Relaxed structures from a DFT study of the etch step (*O)3ZrF + HF(g) → (*O)2ZrF2···*OH (HF adding across the Zr-O back bond; Zr in place of the reacting Si atom) on α-cristobalite SiO2(101) with 4.9 single silanols per nm²

They can include metastable forms, forms that only their symmetry keeps from distorting, and reference structures, such as a clean host or a free molecule. Many lattices were held, and may come from another functional. Learned potentials proposed many of the starting structures, and made any amorphous part.

A slab (2 F, 16 H, 63 O, 31 Si and 1 Zr atoms), relaxed in r2SCAN+rVV10 with the first 40 atoms held:
113
Lattice="12.8567 0 0 -2.0524 12.6918 0 0 0 25" pbc="T T F"
H 7.08 2.814 6
H 3.353 5.987 6
H -0.375 9.16 6
H 8.755 12.333 6
H 1.73 0.184 6.474
H 10.859 3.357 6.474
H 7.132 6.53 6.474
H 3.405 9.703 6.474
O 5.86 1.102 7.332
O 2.133 4.275 7.332
O 11.262 7.448 7.332
O 7.535 10.621 7.332
Si 6.589 2.542 7.355
Si 2.862 5.715 7.355
Si -0.866 8.888 7.355
Si 8.264 12.061 7.355
Si 2.254 0.295 7.843
O 9.267 0.518 7.774
Si 11.383 3.467 7.843
O 5.539 3.691 7.774
Si 7.656 6.64 7.843
O 1.812 6.864 7.774
Si 3.929 9.813 7.843
O 10.941 10.037 7.774
O 0 2.816 7.898
O 9.129 5.989 7.898
O 5.402 9.162 7.898
O 1.675 12.335 7.898
Si 5.232 0.017 8.345
O 2.383 1.84 8.29
Si 1.505 3.19 8.345
O 11.512 5.013 8.29
Si 10.634 6.363 8.345
O 7.785 8.186 8.29
Si 6.907 9.536 8.345
O 4.058 11.358 8.29
O 7.806 2.577 8.414
O 4.078 5.75 8.414
O 0.351 8.923 8.414
O 9.481 12.096 8.414
Si 10.778 11.238 8.85
Si 9.106 1.718 8.855
O 10.408 2.675 8.865
Si 5.378 4.891 8.856
O 6.681 5.846 8.864
Si 1.651 8.066 8.854
O 2.956 9.02 8.867
O -0.773 12.191 8.866
O 5.242 0.634 9.837
O 1.55 3.874 9.804
O 10.668 7.02 9.817
O 6.896 10.157 9.837
O 10.548 10.67 10.343
O 8.932 1.148 10.363
O 5.199 4.3 10.352
O 1.45 7.506 10.356
Si 4.462 0.415 11.23
O 0.156 2.193 11.213
O 9.116 5.451 11.226
O 5.624 8.305 11.222
O 1.662 11.668 11.212
Si 0.892 3.634 11.25
Si 9.983 6.817 11.257
Si 6.245 9.799 11.267
O 3.4 1.619 11.451
O -0.155 4.817 11.58
O 9.021 8.068 11.587
O 5.106 10.865 11.695
Si 9.498 1.451 11.855
Si 5.678 4.422 11.897
Si 1.937 7.708 11.89
Si 11.054 10.885 11.865
O 10.956 0.796 12.082
O 9.647 3.038 12.111
O 7.177 3.853 12.108
O 3.41 7.089 12.096
O -0.367 10.183 12.07
O -1.591 12.449 12.213
Si 12.505 1.146 12.343
Si 8.703 4.333 12.33
O 2.04 9.273 12.291
O 2.051 3.679 12.384
O 5.73 5.956 12.38
O 11.136 6.784 12.392
Si 4.967 7.376 12.393
O 7.398 9.964 12.401
Si 1.156 10.624 12.356
O 5.523 0.497 12.452
Si 3.297 2.682 12.677
Si -0.391 5.928 12.738
O 4.654 3.551 12.802
O 0.883 6.919 12.836
Si 8.748 9.147 12.763
O 8.519 0.758 12.941
O 9.979 10.193 12.859
Zr 4.93 12.125 13.151
O -0.134 1.807 13.816
O 8.925 4.948 13.821
O 5.13 8.119 13.824
O 1.284 11.352 13.807
H 3.198 0.976 14.136
H 0.782 1.781 14.14
O 2.901 1.893 14.05
H 9.839 4.925 14.144
O -0.751 5.197 14.149
H 6.016 8.166 14.205
O 8.421 8.413 14.174
H 6.999 12.664 14.226
H -0.328 4.351 14.336
H 2.105 11.197 14.303
H 8.862 7.582 14.378
F 3.931 11.352 14.636
F 6.615 11.958 14.781

A slab (2 F, 16 H, 63 O, 31 Si and 1 Zr atoms), relaxed in r2SCAN+rVV10 with the first 40 atoms held:
113
Lattice="12.8567 0 0 -2.0524 12.6918 0 0 0 25" pbc="T T F"
H 7.08 2.814 6
H 3.353 5.987 6
H -0.375 9.16 6
H 8.755 12.333 6
H 1.73 0.184 6.474
H 10.859 3.357 6.474
H 7.132 6.53 6.474
H 3.405 9.703 6.474
O 5.86 1.102 7.332
O 2.133 4.275 7.332
O 11.262 7.448 7.332
O 7.535 10.621 7.332
Si 6.589 2.542 7.355
Si 2.862 5.715 7.355
Si -0.866 8.888 7.355
Si 8.264 12.061 7.355
Si 2.254 0.295 7.843
O 9.267 0.518 7.774
Si 11.383 3.467 7.843
O 5.539 3.691 7.774
Si 7.656 6.64 7.843
O 1.812 6.864 7.774
Si 3.929 9.813 7.843
O 10.941 10.037 7.774
O 0 2.816 7.898
O 9.129 5.989 7.898
O 5.402 9.162 7.898
O 1.675 12.335 7.898
Si 5.232 0.017 8.345
O 2.383 1.84 8.29
Si 1.505 3.19 8.345
O 11.512 5.013 8.29
Si 10.634 6.363 8.345
O 7.785 8.186 8.29
Si 6.907 9.536 8.345
O 4.058 11.358 8.29
O 7.806 2.577 8.414
O 4.078 5.75 8.414
O 0.351 8.923 8.414
O 9.481 12.096 8.414
Si 9.106 1.721 8.839
Si 10.773 11.237 8.847
O 10.409 2.675 8.869
Si 5.378 4.89 8.858
O 6.683 5.843 8.863
Si 1.651 8.066 8.857
O 2.956 9.019 8.866
O -0.774 12.185 8.867
O 5.271 0.617 9.848
O 1.55 3.871 9.805
O 10.685 7.02 9.815
O 6.905 10.161 9.836
O 8.935 1.137 10.346
O 10.484 10.671 10.329
O 5.203 4.297 10.353
O 1.462 7.504 10.36
O 0.194 2.165 11.218
O 9.148 5.433 11.211
O 5.668 8.303 11.226
O 1.703 11.651 11.211
Si 4.514 0.394 11.259
Si 0.916 3.615 11.258
Si 10.008 6.804 11.255
Si 6.283 9.803 11.282
O 3.443 1.601 11.458
O -0.143 4.781 11.605
O 9.037 8.039 11.594
O 5.161 10.858 11.749
Si 9.553 1.46 11.793
Si 11.05 10.848 11.831
Si 5.69 4.417 11.897
Si 1.954 7.707 11.894
O -0.369 10.132 11.909
O 10.982 0.791 12.076
O 9.668 3.03 12.104
O 7.196 3.849 12.093
O 3.438 7.112 12.092
O -1.577 12.407 12.2
Si 12.545 1.113 12.344
Si 8.718 4.33 12.318
O 2.021 9.267 12.31
Si 1.117 10.607 12.314
O 2.085 3.664 12.379
O 5.745 5.95 12.379
O 11.162 6.766 12.388
Si 4.998 7.381 12.392
O 7.451 9.954 12.404
O 5.533 0.467 12.518
Si 3.327 2.663 12.68
Si -0.368 5.912 12.745
O 4.679 3.542 12.811
O 0.916 6.889 12.835
Si 8.78 9.119 12.773
O 8.518 0.747 12.873
O 10.028 10.145 12.867
Zr 4.786 11.935 13.33
H 8.873 0.69 13.78
O -0.104 1.759 13.82
O 8.948 4.93 13.812
O 5.175 8.114 13.827
O 1.079 11.342 13.767
O 2.916 1.874 14.049
H 3.161 0.937 14.102
H 0.813 1.75 14.144
H 9.864 4.921 14.128
O -0.744 5.207 14.166
H 6.061 8.131 14.212
O 8.446 8.382 14.182
H 1.852 11.12 14.315
H -0.273 4.403 14.409
H 8.89 7.553 14.388
F 3.562 10.878 14.405
F 5.889 12.248 14.928

A slab (2 F, 16 H, 63 O, 31 Si and 1 Zr atoms), relaxed in r2SCAN+rVV10 with the first 40 atoms held:
113
Lattice="12.8567 0 0 -2.0524 12.6918 0 0 0 25" pbc="T T F"
H 7.08 2.814 6
H 3.353 5.987 6
H -0.375 9.16 6
H 8.755 12.333 6
H 1.73 0.184 6.474
H 10.859 3.357 6.474
H 7.132 6.53 6.474
H 3.405 9.703 6.474
O 5.86 1.102 7.332
O 2.133 4.275 7.332
O 11.262 7.448 7.332
O 7.535 10.621 7.332
Si 6.589 2.542 7.355
Si 2.862 5.715 7.355
Si -0.866 8.888 7.355
Si 8.264 12.061 7.355
Si 2.254 0.295 7.843
O 9.267 0.518 7.774
Si 11.383 3.467 7.843
O 5.539 3.691 7.774
Si 7.656 6.64 7.843
O 1.812 6.864 7.774
Si 3.929 9.813 7.843
O 10.941 10.037 7.774
O 0 2.816 7.898
O 9.129 5.989 7.898
O 5.402 9.162 7.898
O 1.675 12.335 7.898
Si 5.232 0.017 8.345
O 2.383 1.84 8.29
Si 1.505 3.19 8.345
O 11.512 5.013 8.29
Si 10.634 6.363 8.345
O 7.785 8.186 8.29
Si 6.907 9.536 8.345
O 4.058 11.358 8.29
O 7.806 2.577 8.414
O 4.078 5.75 8.414
O 0.351 8.923 8.414
O 9.481 12.096 8.414
Si 5.38 4.892 8.846
Si 1.654 8.066 8.849
Si 9.107 1.717 8.862
O 10.408 2.676 8.862
O 6.679 5.851 8.866
O 2.954 9.022 8.868
Si 10.776 11.238 8.852
O -0.774 12.188 8.867
O 5.218 0.626 9.841
O 1.539 3.865 9.81
O 10.686 7.019 9.815
O 6.88 10.192 9.82
O 5.197 4.3 10.338
O 1.485 7.476 10.348
O 10.547 10.659 10.346
O 8.937 1.16 10.368
Si 4.436 0.455 11.242
O 0.169 2.156 11.227
O 9.153 5.396 11.191
Si 9.982 6.784 11.239
O 5.52 8.427 11.187
O 1.585 11.726 11.243
Si 0.876 3.611 11.253
Si 6.179 9.933 11.253
O 3.4 1.696 11.43
O 8.978 8.009 11.541
O -0.185 4.79 11.572
O 5.103 11.004 11.717
Si 9.47 1.413 11.885
Si 5.686 4.45 11.871
Si 1.919 7.704 11.889
Si 11.022 10.845 11.881
O 10.944 0.784 12.084
O 7.173 3.879 12.107
O -0.391 10.151 12.103
O 9.624 3.004 12.177
O 3.404 7.127 12.195
Si 8.711 4.32 12.327
O 5.766 6.017 12.285
Si 4.976 7.408 12.303
O 2.01 9.274 12.258
Si 1.133 10.631 12.341
O -1.635 12.402 12.262
Si 12.487 1.121 12.36
O 2.023 3.7 12.396
O 11.123 6.775 12.389
O 7.369 9.948 12.371
O 5.442 0.539 12.49
Si 3.302 2.741 12.673
Si -0.409 5.904 12.728
Si 8.69 9.094 12.705
O 4.636 3.65 12.798
O 0.865 6.906 12.822
O 9.953 10.096 12.849
O 8.478 0.712 12.929
Zr 4.882 12.272 13.305
O -0.13 1.802 13.822
O 8.914 5.02 13.79
O 5.342 8.096 13.796
O 1.392 11.346 13.787
H 6.294 8.029 14.035
H 0.785 1.761 14.144
O 2.943 1.974 14.064
O -0.746 5.176 14.145
O 8.283 8.292 14.079
H 5.007 9.314 14.072
H 9.808 4.946 14.157
H 8.704 7.435 14.232
H 3.501 1.224 14.307
H -0.376 4.297 14.292
F 4.783 10.322 14.344
H 1.317 10.807 14.578
F 6.553 0.063 15.143

A slab (2 F, 16 H, 63 O, 31 Si and 1 Zr atoms), relaxed in r2SCAN+rVV10 with the first 40 atoms held:
113
Lattice="12.8567 0 0 -2.0524 12.6918 0 0 0 25" pbc="T T F"
H 7.08 2.814 6
H 3.353 5.987 6
H -0.375 9.16 6
H 8.755 12.333 6
H 1.73 0.184 6.474
H 10.859 3.357 6.474
H 7.132 6.53 6.474
H 3.405 9.703 6.474
O 5.86 1.102 7.332
O 2.133 4.275 7.332
O 11.262 7.448 7.332
O 7.535 10.621 7.332
Si 6.589 2.542 7.355
Si 2.862 5.715 7.355
Si -0.866 8.888 7.355
Si 8.264 12.061 7.355
Si 2.254 0.295 7.843
O 9.267 0.518 7.774
Si 11.383 3.467 7.843
O 5.539 3.691 7.774
Si 7.656 6.64 7.843
O 1.812 6.864 7.774
Si 3.929 9.813 7.843
O 10.941 10.037 7.774
O 0 2.816 7.898
O 9.129 5.989 7.898
O 5.402 9.162 7.898
O 1.675 12.335 7.898
Si 5.232 0.017 8.345
O 2.383 1.84 8.29
Si 1.505 3.19 8.345
O 11.512 5.013 8.29
Si 10.634 6.363 8.345
O 7.785 8.186 8.29
Si 6.907 9.536 8.345
O 4.058 11.358 8.29
O 7.806 2.577 8.414
O 4.078 5.75 8.414
O 0.351 8.923 8.414
O 9.481 12.096 8.414
Si 5.38 4.892 8.846
Si 1.653 8.066 8.848
Si 9.107 1.716 8.86
O 10.408 2.677 8.862
O 6.679 5.851 8.867
O 2.954 9.022 8.869
Si 10.777 11.238 8.852
O -0.774 12.189 8.867
O 5.219 0.625 9.841
O 1.539 3.865 9.81
O 10.683 7.017 9.817
O 6.879 10.191 9.821
O 5.197 4.3 10.339
O 1.482 7.478 10.348
O 10.551 10.66 10.346
O 8.936 1.153 10.364
Si 4.435 0.455 11.24
O 0.164 2.16 11.224
O 9.151 5.397 11.198
Si 9.981 6.785 11.243
O 5.529 8.418 11.187
O 1.587 11.724 11.243
Si 0.874 3.613 11.252
Si 6.183 9.926 11.256
O 3.396 1.692 11.427
O 8.982 8.014 11.546
O -0.184 4.793 11.571
O 5.104 10.993 11.725
Si 9.471 1.407 11.879
Si 5.686 4.446 11.872
Si 1.92 7.703 11.887
Si 11.027 10.848 11.881
O 10.945 0.778 12.079
O 7.173 3.874 12.108
O -0.388 10.152 12.106
O 9.625 2.998 12.166
O 3.405 7.123 12.187
Si 8.711 4.313 12.328
O 5.764 6.011 12.292
Si 4.977 7.404 12.304
O 2.014 9.272 12.261
Si 1.138 10.629 12.342
O -1.627 12.406 12.257
Si 12.487 1.121 12.356
O 2.021 3.698 12.396
O 11.124 6.775 12.391
O 7.372 9.947 12.374
O 5.438 0.541 12.491
Si 3.299 2.737 12.67
Si -0.407 5.906 12.729
Si 8.696 9.1 12.71
O 4.636 3.642 12.796
O 0.867 6.906 12.823
O 8.478 0.707 12.923
O 9.957 10.105 12.85
Zr 4.878 12.273 13.302
O -0.133 1.8 13.82
O 8.918 4.996 13.796
O 5.327 8.097 13.796
O 1.398 11.345 13.788
H 6.276 8.038 14.045
H 0.782 1.757 14.14
O 2.939 1.967 14.06
O -0.741 5.178 14.146
O 8.293 8.306 14.089
H 4.964 9.325 14.072
H 9.813 4.923 14.158
H 3.487 1.208 14.295
H -0.361 4.304 14.297
H 8.732 7.464 14.266
F 4.72 10.317 14.346
H 1.348 10.797 14.576
F 6.585 0.057 15.147

A slab (2 F, 16 H, 63 O, 31 Si and 1 Zr atoms), relaxed in r2SCAN+rVV10 with the first 40 atoms held:
113
Lattice="12.8567 0 0 -2.0524 12.6918 0 0 0 25" pbc="T T F"
H 7.08 2.814 6
H 3.353 5.987 6
H -0.375 9.16 6
H 8.755 12.333 6
H 1.73 0.184 6.474
H 10.859 3.357 6.474
H 7.132 6.53 6.474
H 3.405 9.703 6.474
O 5.86 1.102 7.332
O 2.133 4.275 7.332
O 11.262 7.448 7.332
O 7.535 10.621 7.332
Si 6.589 2.542 7.355
Si 2.862 5.715 7.355
Si -0.866 8.888 7.355
Si 8.264 12.061 7.355
Si 2.254 0.295 7.843
O 9.267 0.518 7.774
Si 11.383 3.467 7.843
O 5.539 3.691 7.774
Si 7.656 6.64 7.843
O 1.812 6.864 7.774
Si 3.929 9.813 7.843
O 10.941 10.037 7.774
O 0 2.816 7.898
O 9.129 5.989 7.898
O 5.402 9.162 7.898
O 1.675 12.335 7.898
Si 5.232 0.017 8.345
O 2.383 1.84 8.29
Si 1.505 3.19 8.345
O 11.512 5.013 8.29
Si 10.634 6.363 8.345
O 7.785 8.186 8.29
Si 6.907 9.536 8.345
O 4.058 11.358 8.29
O 7.806 2.577 8.414
O 4.078 5.75 8.414
O 0.351 8.923 8.414
O 9.481 12.096 8.414
Si 5.383 4.895 8.845
Si 1.649 8.065 8.849
Si 10.776 11.238 8.85
Si 9.101 1.716 8.857
O 10.41 2.667 8.864
O 6.682 5.852 8.864
O 2.953 9.02 8.869
O -0.776 12.192 8.868
O 5.223 0.645 9.824
O 1.574 3.809 9.843
O 10.707 7.039 9.805
O 6.891 10.167 9.838
O 5.227 4.301 10.338
O 1.436 7.479 10.339
O 10.546 10.664 10.344
O 8.888 1.156 10.36
Si 4.45 0.396 11.211
O 9.251 5.365 11.165
Si 10.044 6.77 11.243
O 1.603 11.671 11.174
O 0.223 2.133 11.314
Si 0.972 3.565 11.318
O 5.576 8.412 11.266
Si 6.267 9.882 11.306
O 3.409 1.624 11.459
O 9.025 7.962 11.597
O -0.062 4.757 11.652
Si 9.51 1.394 11.841
O 5.223 11.005 11.786
O 10.96 0.677 11.913
Si 5.769 4.477 11.853
Si 1.972 7.671 11.854
Si 11.064 10.808 11.867
O 3.435 7.022 12.016
O -0.348 10.101 12.022
O 9.72 2.976 12.131
O 7.256 3.878 12.059
O 2.081 9.243 12.236
Si 12.467 1.049 12.334
Si 8.798 4.293 12.296
O 5.822 6.021 12.299
Si 1.172 10.576 12.283
O -1.598 12.361 12.294
O 5.48 0.444 12.423
O 11.205 6.75 12.369
Si 4.968 7.394 12.372
O 7.464 9.915 12.406
O 2.116 3.586 12.482
Si 3.452 2.687 12.683
O 4.753 3.624 12.778
Si -0.329 5.91 12.758
O 0.939 6.91 12.846
Si 8.774 9.051 12.77
O 10.03 10.072 12.865
O 8.572 0.756 12.978
Zr 4.975 12.284 13.262
O 1.365 11.322 13.732
O -0.27 1.738 13.813
O 9.002 4.965 13.769
O 4.994 8.033 13.856
H 3.015 1.04 14.148
O 3.522 1.864 14.119
H 9.907 4.941 14.114
O -0.7 5.227 14.192
H 8.701 7.369 14.248
O 8.493 8.309 14.186
H 5.822 8.351 14.231
H -0.215 4.431 14.433
H 5.057 1.374 14.547
H 1.429 10.753 14.505
H 12.258 1.23 14.56
F 5.019 11.158 14.825
F 5.902 1.02 14.87

A slab (2 F, 16 H, 63 O, 31 Si and 1 Zr atoms), relaxed in r2SCAN+rVV10 with the first 40 atoms held:
113
Lattice="12.8567 0 0 -2.0524 12.6918 0 0 0 25" pbc="T T F"
H 7.08 2.814 6
H 3.353 5.987 6
H -0.375 9.16 6
H 8.755 12.333 6
H 1.73 0.184 6.474
H 10.859 3.357 6.474
H 7.132 6.53 6.474
H 3.405 9.703 6.474
O 5.86 1.102 7.332
O 2.133 4.275 7.332
O 11.262 7.448 7.332
O 7.535 10.621 7.332
Si 6.589 2.542 7.355
Si 2.862 5.715 7.355
Si -0.866 8.888 7.355
Si 8.264 12.061 7.355
Si 2.254 0.295 7.843
O 9.267 0.518 7.774
Si 11.383 3.467 7.843
O 5.539 3.691 7.774
Si 7.656 6.64 7.843
O 1.812 6.864 7.774
Si 3.929 9.813 7.843
O 10.941 10.037 7.774
O 0 2.816 7.898
O 9.129 5.989 7.898
O 5.402 9.162 7.898
O 1.675 12.335 7.898
Si 5.232 0.017 8.345
O 2.383 1.84 8.29
Si 1.505 3.19 8.345
O 11.512 5.013 8.29
Si 10.634 6.363 8.345
O 7.785 8.186 8.29
Si 6.907 9.536 8.345
O 4.058 11.358 8.29
O 7.806 2.577 8.414
O 4.078 5.75 8.414
O 0.351 8.923 8.414
O 9.481 12.096 8.414
Si 9.108 1.719 8.854
O 10.41 2.677 8.863
Si 5.378 4.891 8.853
O 6.68 5.845 8.867
Si 1.65 8.065 8.851
O 2.953 9.02 8.869
Si 10.777 11.238 8.85
O -0.774 12.191 8.865
O 5.24 0.628 9.834
O 1.569 3.891 9.797
O 10.691 7.027 9.812
O 6.861 10.149 9.847
O 5.201 4.286 10.349
O 1.443 7.486 10.347
O 10.549 10.672 10.345
O 8.948 1.155 10.36
Si 4.42 0.412 11.202
O 0.3 2.161 11.238
O 9.153 5.427 11.19
Si 10.005 6.802 11.247
O 1.599 11.675 11.181
Si 0.964 3.632 11.261
O 5.589 8.373 11.308
Si 6.24 9.866 11.319
O 3.376 1.645 11.385
O -0.117 4.774 11.617
O 9.033 8.038 11.581
Si 9.568 1.438 11.839
O 5.174 10.975 11.8
Si 5.724 4.42 11.874
Si 1.941 7.68 11.876
Si 11.069 10.847 11.867
O 11.042 0.803 11.978
O -0.358 10.113 12.043
O 9.705 3.031 12.105
O 7.221 3.854 12.09
O 3.406 7.048 12.079
O -1.541 12.402 12.244
Si 12.574 1.117 12.335
Si 8.758 4.32 12.308
O 2.055 9.25 12.263
Si 1.16 10.591 12.303
O 2.155 3.732 12.371
O 5.729 5.951 12.357
O 11.156 6.753 12.383
Si 4.95 7.372 12.418
O 7.443 9.956 12.409
O 5.412 0.502 12.457
Si 3.344 2.67 12.643
O 4.774 3.456 12.81
Si -0.375 5.905 12.751
O 0.89 6.91 12.841
Si 8.768 9.112 12.765
O 8.62 0.746 12.929
O 10.014 10.144 12.867
Zr 4.973 12.356 13.195
O 1.368 11.352 13.739
O -0.112 1.782 13.814
O 8.958 4.964 13.791
H 5.927 2.32 13.916
O 5.047 8.015 13.898
O 2.966 1.877 14.015
H 3.3 0.972 14.104
H 9.858 4.915 14.145
H 0.791 1.743 14.166
O -0.731 5.187 14.17
O 8.464 8.355 14.169
H -0.35 4.316 14.332
H 8.802 7.46 14.288
H 5.921 8.213 14.257
F 6.455 1.759 14.464
H 1.473 10.798 14.518
F 4.793 11.506 14.902

A slab (2 F, 16 H, 63 O, 31 Si and 1 Zr atoms), relaxed in r2SCAN+rVV10 with the first 40 atoms held:
113
Lattice="12.8567 0 0 -2.0524 12.6918 0 0 0 25" pbc="T T F"
H 7.08 2.814 6
H 3.353 5.987 6
H -0.375 9.16 6
H 8.755 12.333 6
H 1.73 0.184 6.474
H 10.859 3.357 6.474
H 7.132 6.53 6.474
H 3.405 9.703 6.474
O 5.86 1.102 7.332
O 2.133 4.275 7.332
O 11.262 7.448 7.332
O 7.535 10.621 7.332
Si 6.589 2.542 7.355
Si 2.862 5.715 7.355
Si -0.866 8.888 7.355
Si 8.264 12.061 7.355
Si 2.254 0.295 7.843
O 9.267 0.518 7.774
Si 11.383 3.467 7.843
O 5.539 3.691 7.774
Si 7.656 6.64 7.843
O 1.812 6.864 7.774
Si 3.929 9.813 7.843
O 10.941 10.037 7.774
O 0 2.816 7.898
O 9.129 5.989 7.898
O 5.402 9.162 7.898
O 1.675 12.335 7.898
Si 5.232 0.017 8.345
O 2.383 1.84 8.29
Si 1.505 3.19 8.345
O 11.512 5.013 8.29
Si 10.634 6.363 8.345
O 7.785 8.186 8.29
Si 6.907 9.536 8.345
O 4.058 11.358 8.29
O 7.806 2.577 8.414
O 4.078 5.75 8.414
O 0.351 8.923 8.414
O 9.481 12.096 8.414
Si 5.378 4.892 8.848
Si 9.103 1.716 8.859
O 10.408 2.668 8.866
O 6.676 5.854 8.864
Si 1.65 8.064 8.855
O 2.953 9.025 8.865
Si 10.779 11.239 8.851
O -0.773 12.191 8.863
O 5.28 0.609 9.848
O 1.562 3.865 9.81
O 10.64 7.034 9.813
O 6.916 10.164 9.831
O 5.198 4.285 10.33
O 10.554 10.683 10.347
O 8.896 1.106 10.351
O 1.466 7.491 10.352
H 5.283 11.86 10.787
Si 4.476 0.432 11.243
O 0.156 2.187 11.2
O 1.628 11.712 11.196
Si 0.9 3.623 11.257
O 9.144 5.46 11.259
Si 9.983 6.841 11.276
Si 6.29 9.936 11.297
O 5.435 8.577 11.365
O 3.462 1.682 11.453
O 5.294 11.249 11.54
O -0.129 4.818 11.589
O 9.009 8.083 11.623
Si 9.492 1.422 11.846
Si 5.713 4.499 11.851
Si 1.949 7.706 11.887
Si 11.08 10.886 11.866
O 10.958 0.76 11.985
O 9.647 3.017 12.045
O -0.341 10.177 12.043
O 7.183 3.875 12.072
O 3.414 7.072 12.117
O 5.797 6.069 12.206
O 2.071 9.282 12.242
O -1.562 12.454 12.227
Si 12.486 1.13 12.31
Si 8.719 4.315 12.329
Si 1.184 10.626 12.33
O 2.041 3.631 12.412
O 11.169 6.809 12.371
Si 4.96 7.429 12.43
O 7.43 10.006 12.419
O 5.518 0.464 12.461
Si 3.37 2.749 12.679
Si -0.378 5.939 12.741
O 4.669 3.698 12.8
O 0.893 6.936 12.839
Si 8.777 9.174 12.81
O 10.019 10.204 12.867
O 8.535 0.762 12.952
Zr 4.916 12.461 13.557
O -0.22 1.811 13.786
O 8.875 4.847 13.846
O 1.44 11.253 13.807
O 5.284 7.91 13.936
H 1.127 12.149 13.981
O 3.145 1.928 14.079
O -0.727 5.208 14.15
H 0.623 1.68 14.236
H 9.761 5.049 14.176
H 5.101 8.837 14.167
F 5.033 10.595 14.154
H -0.393 4.314 14.285
O 8.619 8.505 14.265
H 7.798 8.036 14.452
H 3.869 1.954 14.714
F 6.462 0.617 15.198

A slab (2 F, 16 H, 63 O, 31 Si and 1 Zr atoms), relaxed in r2SCAN+rVV10 with the first 40 atoms held:
113
Lattice="12.8567 0 0 -2.0524 12.6918 0 0 0 25" pbc="T T F"
H 7.08 2.814 6
H 3.353 5.987 6
H -0.375 9.16 6
H 8.755 12.333 6
H 1.73 0.184 6.474
H 10.859 3.357 6.474
H 7.132 6.53 6.474
H 3.405 9.703 6.474
O 5.86 1.102 7.332
O 2.133 4.275 7.332
O 11.262 7.448 7.332
O 7.535 10.621 7.332
Si 6.589 2.542 7.355
Si 2.862 5.715 7.355
Si -0.866 8.888 7.355
Si 8.264 12.061 7.355
Si 2.254 0.295 7.843
O 9.267 0.518 7.774
Si 11.383 3.467 7.843
O 5.539 3.691 7.774
Si 7.656 6.64 7.843
O 1.812 6.864 7.774
Si 3.929 9.813 7.843
O 10.941 10.037 7.774
O 0 2.816 7.898
O 9.129 5.989 7.898
O 5.402 9.162 7.898
O 1.675 12.335 7.898
Si 5.232 0.017 8.345
O 2.383 1.84 8.29
Si 1.505 3.19 8.345
O 11.512 5.013 8.29
Si 10.634 6.363 8.345
O 7.785 8.186 8.29
Si 6.907 9.536 8.345
O 4.058 11.358 8.29
O 7.806 2.577 8.414
O 4.078 5.75 8.414
O 0.351 8.923 8.414
O 9.481 12.096 8.414
Si 9.106 1.716 8.861
O 10.409 2.672 8.864
Si 5.378 4.894 8.854
O 6.682 5.844 8.865
Si 1.65 8.065 8.859
O 2.955 9.022 8.867
Si 10.778 11.239 8.852
O -0.768 12.187 8.868
O 5.242 0.656 9.828
O 1.56 3.855 9.81
O 10.683 7 9.823
O 6.871 10.175 9.826
O 10.551 10.683 10.349
O 8.917 1.156 10.368
O 5.19 4.313 10.356
O 1.457 7.513 10.366
O 0.178 2.126 11.193
Si 0.897 3.573 11.246
O 9.136 5.403 11.218
O 5.701 8.285 11.239
Si 4.607 0.413 11.28
Si 10.01 6.768 11.265
Si 6.296 9.795 11.285
O 1.994 11.616 11.437
O 3.477 1.524 11.584
O -0.164 4.735 11.586
O 9.045 8.006 11.603
O 5.167 10.817 11.824
Si 9.477 1.416 11.878
Si 5.684 4.433 11.895
Si 1.962 7.654 11.903
O -0.26 10.252 11.943
Si -1.747 10.87 11.859
O 3.455 7.058 12.05
O 10.939 0.76 12.061
O 9.652 3.006 12.141
O 7.172 3.802 12.071
H 6.368 1.461 12.221
Si 12.481 1.117 12.344
Si 8.704 4.297 12.323
O 7.52 9.978 12.338
O -1.602 12.426 12.271
O 5.837 0.661 12.371
O 2.068 3.623 12.368
O 5.768 5.95 12.411
O 11.171 6.725 12.392
Si 4.999 7.375 12.394
O 2.047 9.191 12.392
Si 1.232 10.581 12.45
Si 3.316 2.667 12.733
Si -0.371 5.851 12.746
O 4.679 3.538 12.802
O 0.927 6.814 12.826
Si 8.818 9.115 12.763
O 8.451 0.77 12.934
O 10.108 10.088 12.859
Zr 5.3 11.898 13.455
O -0.177 1.843 13.791
O 8.87 4.935 13.812
O 5.102 8.133 13.822
O 1.177 11.249 13.923
O 2.924 1.968 14.149
H 0.713 1.773 14.169
H 9.761 4.88 14.185
O -0.72 5.118 14.157
H 5.973 8.259 14.222
O 8.447 8.403 14.173
H 3.244 1.074 14.322
H -0.392 4.219 14.28
H 8.819 7.535 14.358
H 2.038 11.343 14.37
F 3.688 11.837 14.58
F 6.411 11.063 14.759
